Relaxed crystal structures

Rb2LiScF6 (Fm-3m), relaxed in r2SCAN:
{"group": "Fm-3m", "cell": {"a": 8.31}, "sites": [["Rb", "8c", 0.25, 0.25, 0.25], ["Li", "4a", 0, 0, 0], ["Sc", "4b", 0.5, 0.5, 0.5], ["F", "24e", 0.2563, 0, 0]]}

Rb2LiScCl6 (Fm-3m), relaxed in r2SCAN:
{"group": "Fm-3m", "cell": {"a": 10.097}, "sites": [["Rb", "8c", 0.25, 0.25, 0.25], ["Li", "4a", 0, 0, 0], ["Sc", "4b", 0.5, 0.5, 0.5], ["Cl", "24e", 0.2539, 0, 0]]}

Cs2LiScCl6 (Fm-3m), relaxed in r2SCAN:
{"group": "Fm-3m", "cell": {"a": 10.28}, "sites": [["Cs", "8c", 0.25, 0.25, 0.25], ["Li", "4a", 0, 0, 0], ["Sc", "4b", 0.5, 0.5, 0.5], ["Cl", "24e", 0.2567, 0, 0]]}

Cs2LiScBr6 (Fm-3m), relaxed in r2SCAN:
{"group": "Fm-3m", "cell": {"a": 10.869}, "sites": [["Cs", "8c", 0.25, 0.25, 0.25], ["Li", "4a", 0, 0, 0], ["Sc", "4b", 0.5, 0.5, 0.5], ["Br", "24e", 0.2555, 0, 0]]}

Rb2LiScBr6 (Fm-3m), relaxed in r2SCAN:
{"group": "Fm-3m", "cell": {"a": 10.727}, "sites": [["Rb", "8c", 0.25, 0.25, 0.25], ["Li", "4a", 0, 0, 0], ["Sc", "4b", 0.5, 0.5, 0.5], ["Br", "24e", 0.2536, 0, 0]]}

Cs2LiScI6 (Fm-3m), relaxed in r2SCAN:
{"group": "Fm-3m", "cell": {"a": 11.795}, "sites": [["Cs", "8c", 0.25, 0.25, 0.25], ["Li", "4a", 0, 0, 0], ["Sc", "4b", 0.5, 0.5, 0.5], ["I", "24e", 0.2548, 0, 0]]}

Cs2LiScBr6 (R-3m), relaxed in r2SCAN:
{"group": "R-3m", "cell": {"a": 7.703, "c": 38.174}, "sites": [["Cs", "6c", 0, 0, 0.1255], ["Cs", "6c", 0, 0, 0.2909], ["Li", "6c", 0, 0, 0.4131], ["Sc", "3a", 0, 0, 0], ["Sc", "3b", 0, 0, 0.5], ["Br", "18h", 0.1599, 0.8401, 0.4588], ["Br", "18h", 0.1709, 0.8291, 0.6266]]}

Cs2LiScBr6 (P-3m1), relaxed in r2SCAN:
{"group": "P-3m1", "cell": {"a": 7.679, "c": 6.511}, "sites": [["Cs", "2d", "1/3", "2/3", 0.751], ["Sc", "1a", 0, 0, 0], ["Li", "1b", 0, 0, 0.5], ["Br", "6i", 0.1608, 0.8392, 0.2411]]}
